Relaxed structures: I41/amd TiO2(101) on I-42d SiO2(110)

4 cells of TiO2(101) on 3 of SiO2(110), with [010] along [001]; the film is strained by +1.2% and −3.6% in the plane and +1.5% along its normal. The learned potential PET-MAD placed the film on the substrate, for up to three pairs of terminations. DFT then relaxed up to 6 Å on each side of the interface, with the rest of the substrate held and the rest of the film rigid, and the same atoms of each slab alone.

The interface (162 O, 33 Si and 48 Ti atoms), relaxed in r2SCAN+rVV10:
243
Lattice="-5.2997 5.0174 0 -4.4754 -10.0349 0 0 0 53.76" pbc="T T F"
O -3.749 -7.956 7.057
O -4.024 -2.938 7.057
O -4.299 2.079 7.057
Si -7.87 -2.54 7.912
Si -2.845 -2.54 7.912
Si -3.119 2.477 7.912
O -7.005 -6.091 8.191
O -7.28 -1.074 8.191
O -2.255 -1.074 8.191
O -7.041 -3.53 8.879
O -2.016 -3.53 8.879
O -2.291 1.488 8.879
Si -7.246 -5.047 9.402
Si -7.521 -0.03 9.402
Si -2.496 -0.03 9.402
O -8.75 -5.293 9.934
O -3.725 -5.293 9.934
O -4 -0.275 9.934
O -6.236 -5.298 10.629
O -6.51 -0.281 10.629
O -1.485 -0.281 10.629
Si -9.763 -5.018 11.155
Si -4.739 -5.018 11.155
Si -5.013 0 11.155
O -4.287 -8.507 11.643
O -4.562 -3.489 11.643
O -4.837 1.528 11.643
O -4.425 -6.001 12.394
O -4.7 -0.984 12.394
O -4.975 4.034 12.394
Si -4.613 -7.526 12.885
Si -4.888 -2.509 12.885
Si -5.162 2.509 12.885
O -6.125 -7.797 13.376
O -6.4 -2.779 13.376
O -1.375 -2.779 13.376
O -3.613 -7.797 14.122
O -3.888 -2.779 14.122
O -4.162 2.238 14.122
Si -7.4 -2.509 14.613
Si -2.375 -2.509 14.613
Si -2.65 2.509 14.613
O -6.938 -6.001 15.103
O -7.213 -0.984 15.103
O -2.188 -0.984 15.103
O -7.075 -3.492 15.849
O -2.05 -3.492 15.849
O -2.325 1.525 15.849
Si -7.263 -5.017 16.34
Si -2.238 -5.017 16.34
Si -2.513 0 16.34
O -8.775 -5.288 16.831
O -3.75 -5.288 16.831
O -4.025 -0.271 16.831
O -6.263 -5.288 17.576
O -6.537 -0.271 17.576
O -1.512 -0.271 17.576
Si -4.75 -5.017 18.067
Si -5.025 0 18.067
Si 0 0 18.067
O -4.288 -8.51 18.558
O -4.563 -3.492 18.558
O -4.837 1.525 18.558
O -4.425 -6.001 19.304
O -4.7 -0.984 19.304
O -4.975 4.034 19.304
Si -4.613 -7.526 19.795
Si -4.888 -2.509 19.795
Si -5.162 2.509 19.795
O -6.384 -2.941 20.191
O -1.403 -2.69 20.244
O -6.08 -7.761 20.467
O -3.548 -7.754 20.998
O -4.194 2.153 21.008
O -3.887 -2.722 21.054
Si -7.312 -2.55 21.443
Si -2.357 -2.501 21.53
Si -2.739 2.449 21.621
O -6.835 -1.047 21.823
O -7.25 -6.07 22.181
O -2.128 -1.044 22.193
O -1.922 -3.564 22.658
O -7.021 -3.496 22.717
O -2.602 1.412 22.845
Si -7.331 -0.099 23.038
O -3.594 -5.498 23.172
Si -7.205 -4.964 23.356
Si -2.513 -0.086 23.432
O -4.717 -7.718 24.061
O -3.854 -0.648 24.135
Si -4.551 -6.119 24.306
O -5.946 -5.319 24.287
O -8.537 -4.904 24.279
O -6.443 -0.365 24.364
O -1.358 -0.039 24.594
Si -4.526 -9.123 24.825
Si -5.038 -0.144 25.138
O -4.675 1.381 25.536
O -3.797 -5.931 25.682
O -4.508 -8.939 26.461
O -7.213 -6.485 26.516
O -5.081 -1.133 26.494
O -2.234 -3.843 26.652
Ti -3.989 2.335 26.989
Ti -3.464 -5.048 27.227
O -5.124 -4.138 27.196
O -5.594 3.327 27.213
O -2.877 0.777 27.359
Ti -6.066 -2.589 27.477
Ti -1.217 -0.115 27.469
O -7.702 -1.653 27.662
O -7.418 -3.998 27.95
O -4.861 -6.544 28.112
Ti -6.545 -5.699 28.057
O -2.537 -1.452 28.113
Ti -1.57 -3.082 28.175
O -5.182 1.072 28.225
Ti -3.705 -7.961 28.257
Ti -4.135 -0.429 28.288
O -4.973 -9.425 28.931
O -7.738 -6.887 28.89
O -5.288 -1.943 28.945
O -2.853 -4.317 28.984
O -6.221 -5.287 30.129
O -8.798 -2.846 30.132
O -1.325 -2.771 30.173
O -3.926 -0.321 30.16
Ti -7.411 -6.605 30.771
Ti -2.53 -4.109 30.839
Ti -4.778 -9.152 30.916
Ti -5.183 -1.631 30.936
O -6.402 -8.21 30.962
O -9.053 -5.694 31.021
O -6.81 -0.692 30.966
O -4.159 -3.18 31.091
O -3.844 -5.521 31.608
O -6.484 -2.971 31.64
O -4.256 2.012 31.619
O -1.589 -0.452 31.652
Ti -5.468 -4.561 31.783
Ti -8.118 -2.053 31.783
Ti -3.23 0.456 31.783
Ti -5.88 2.965 31.783
O -4.052 -8.386 32.502
O -6.702 -5.877 32.502
O -1.814 -3.369 32.502
O -4.464 -0.86 32.502
O -5.221 -4.288 33.707
O -7.871 -1.78 33.707
O -2.983 0.729 33.707
O -5.633 3.238 33.707
Ti -3.808 -8.114 34.423
Ti -6.457 -5.606 34.423
Ti -1.57 -3.097 34.423
Ti -4.22 -0.588 34.423
O -5.428 -7.173 34.588
O -8.078 -4.664 34.588
O -3.191 -2.155 34.588
O -5.84 0.353 34.588
O -2.872 -4.473 35.19
O -5.522 -1.965 35.19
O -0.634 0.544 35.19
O -3.284 3.053 35.19
Ti -4.494 -3.533 35.353
Ti -7.144 -1.025 35.353
Ti -2.257 1.484 35.353
Ti -4.907 3.993 35.353
O -5.729 -4.849 36.071
O -8.378 -2.34 36.071
O -3.491 0.168 36.071
O -6.141 2.677 36.071
O -4.247 -3.26 37.276
O -6.897 -0.751 37.276
O -2.01 1.757 37.276
O -4.659 4.266 37.276
Ti -5.484 -4.577 37.992
Ti -8.134 -2.069 37.992
Ti -3.246 0.44 37.992
Ti -5.896 2.949 37.992
O -4.455 -6.145 38.158
O -7.105 -3.636 38.158
O -2.217 -1.127 38.158
O -4.867 1.381 38.158
O -4.136 -8.463 38.759
O -6.786 -5.954 38.759
O -1.898 -3.445 38.759
O -4.548 -0.937 38.759
Ti -5.759 -7.523 38.922
Ti -8.409 -5.014 38.922
Ti -3.521 -2.505 38.922
Ti -6.171 0.003 38.922
O -4.755 -3.821 39.641
O -7.405 -1.312 39.641
O -2.517 1.196 39.641
O -5.167 3.705 39.641
O -5.512 -7.249 40.846
O -8.162 -4.741 40.846
O -3.274 -2.232 40.846
O -5.924 0.277 40.846
Ti -4.511 -3.549 41.562
Ti -7.16 -1.041 41.562
Ti -2.273 1.468 41.562
Ti -4.923 3.977 41.562
O -3.482 -5.117 41.727
O -6.131 -2.608 41.727
O -1.244 -0.099 41.727
O -3.894 2.41 41.727
O -5.815 -4.927 42.305
O -8.465 -2.418 42.305
O -3.578 0.091 42.305
O -6.227 2.599 42.305
Ti -4.808 -6.519 42.438
Ti -7.458 -4.01 42.438
Ti -2.571 -1.502 42.438
Ti -5.22 1.007 42.438
O -6.005 -7.781 43.205
O -8.654 -5.273 43.205
O -3.767 -2.764 43.205
O -6.417 -0.255 43.205
O -4.485 -6.178 44.364
O -7.135 -3.669 44.364
O -2.247 -1.161 44.364
O -4.897 1.348 44.364
O -4.758 -9.119 45.222
O -7.407 -6.611 45.222
O -2.52 -4.102 45.222
O -5.17 -1.593 45.222
Ti -5.755 -7.518 45.258
Ti -8.405 -5.009 45.258
Ti -3.518 -2.5 45.258
Ti -6.168 0.009 45.258
Ti -3.853 -5.51 45.898
Ti -6.503 -3.002 45.898
Ti -1.615 -0.493 45.898
Ti -4.265 2.016 45.898
O -4.788 -3.844 46.191
O -7.438 -1.335 46.191
O -2.55 1.174 46.191
O -5.2 3.682 46.191
O -4.98 -6.695 46.71
O -7.63 -4.186 46.71
O -2.742 -1.677 46.71
O -5.392 0.831 46.71

The strained slab of I41/amd TiO2(101) alone (96 O and 48 Ti atoms), relaxed in r2SCAN+rVV10:
144
Lattice="-5.2997 5.0174 0 -4.4754 -10.0349 0 0 0 33.6" pbc="T T F"
O -4.578 -8.918 6.757
O -7.228 -6.409 6.757
O -2.34 -3.901 6.757
O -4.99 -1.392 6.757
O -5.178 -4.245 7.293
O -7.828 -1.736 7.294
O -2.94 0.772 7.293
O -5.59 3.281 7.294
Ti -3.457 -5.082 7.561
Ti -6.107 -2.573 7.561
Ti -1.219 -0.064 7.561
Ti -3.869 2.444 7.561
Ti -3.797 -8.094 8.216
O -4.8 -6.5 8.24
Ti -6.447 -5.586 8.216
O -7.45 -3.991 8.241
Ti -1.559 -3.077 8.216
O -2.563 -1.482 8.24
Ti -4.209 -0.568 8.216
O -5.212 1.026 8.241
O -5.068 -9.439 9.102
O -7.717 -6.931 9.101
O -2.83 -4.422 9.102
O -5.48 -1.913 9.101
O -3.549 -7.831 10.266
O -6.199 -5.322 10.266
O -1.312 -2.813 10.266
O -3.961 -0.305 10.266
Ti -4.744 -9.097 11.03
Ti -7.394 -6.589 11.03
Ti -2.507 -4.08 11.03
Ti -5.156 -1.571 11.03
O -6.395 -8.187 11.152
O -9.045 -5.679 11.151
O -4.157 -3.17 11.151
O -6.807 -0.661 11.151
O -3.836 -5.483 11.771
O -6.486 -2.974 11.771
O -1.598 -0.465 11.771
O -4.248 2.043 11.771
Ti -5.458 -4.543 11.909
Ti -8.108 -2.035 11.909
Ti -3.221 0.474 11.909
Ti -5.87 2.983 11.909
O -4.043 -8.368 12.628
O -6.692 -5.859 12.628
O -1.805 -3.35 12.628
O -4.455 -0.842 12.628
O -5.211 -4.27 13.832
O -7.861 -1.761 13.832
O -2.974 0.747 13.832
O -5.623 3.256 13.832
Ti -3.798 -8.096 14.549
Ti -6.448 -5.588 14.549
Ti -1.56 -3.079 14.549
Ti -4.21 -0.57 14.549
O -5.419 -7.155 14.714
O -8.069 -4.646 14.714
O -3.181 -2.137 14.714
O -5.831 0.371 14.714
O -2.862 -4.455 15.316
O -5.512 -1.947 15.316
O -0.625 0.562 15.316
O -3.275 3.071 15.316
Ti -4.485 -3.515 15.479
Ti -7.135 -1.007 15.479
Ti -2.247 1.502 15.479
Ti -4.897 4.011 15.479
O -5.719 -4.831 16.197
O -8.369 -2.322 16.197
O -3.481 0.186 16.197
O -6.131 2.695 16.197
O -4.238 -3.242 17.402
O -6.888 -0.733 17.402
O -2 1.775 17.402
O -4.65 4.284 17.402
Ti -5.475 -4.559 18.118
Ti -8.124 -2.051 18.118
Ti -3.237 0.458 18.118
Ti -5.887 2.967 18.118
O -4.445 -6.127 18.284
O -7.095 -3.618 18.284
O -2.208 -1.109 18.284
O -4.858 1.4 18.284
O -4.127 -8.445 18.885
O -6.777 -5.936 18.885
O -1.889 -3.427 18.885
O -4.539 -0.919 18.885
Ti -5.749 -7.505 19.048
Ti -8.399 -4.996 19.048
Ti -3.512 -2.487 19.048
Ti -6.162 0.022 19.048
O -4.746 -3.803 19.767
O -7.396 -1.294 19.767
O -2.508 1.214 19.767
O -5.158 3.723 19.767
O -5.502 -7.231 20.971
O -8.152 -4.723 20.971
O -3.264 -2.214 20.971
O -5.914 0.295 20.971
Ti -4.501 -3.531 21.688
Ti -7.151 -1.023 21.688
Ti -2.264 1.486 21.688
Ti -4.913 3.995 21.688
O -3.472 -5.099 21.853
O -6.122 -2.59 21.853
O -1.234 -0.081 21.853
O -3.884 2.428 21.853
O -5.806 -4.909 22.431
O -8.456 -2.4 22.431
O -3.568 0.109 22.431
O -6.218 2.618 22.431
Ti -4.799 -6.501 22.564
Ti -7.449 -3.992 22.564
Ti -2.561 -1.484 22.564
Ti -5.211 1.025 22.564
O -5.995 -7.763 23.33
O -8.645 -5.255 23.33
O -3.757 -2.746 23.33
O -6.407 -0.237 23.33
O -4.476 -6.16 24.49
O -7.126 -3.651 24.49
O -2.238 -1.142 24.49
O -4.888 1.366 24.49
O -4.748 -9.101 25.347
O -7.398 -6.593 25.347
O -2.51 -4.084 25.347
O -5.16 -1.575 25.347
Ti -5.746 -7.499 25.384
Ti -8.396 -4.991 25.384
Ti -3.508 -2.482 25.384
Ti -6.158 0.027 25.384
Ti -3.843 -5.492 26.024
Ti -6.493 -2.983 26.024
Ti -1.605 -0.475 26.024
Ti -4.255 2.034 26.024
O -4.779 -3.826 26.317
O -7.428 -1.317 26.317
O -2.541 1.192 26.317
O -5.191 3.701 26.317
O -4.97 -6.677 26.835
O -7.62 -4.168 26.835
O -2.733 -1.659 26.835
O -5.383 0.849 26.835
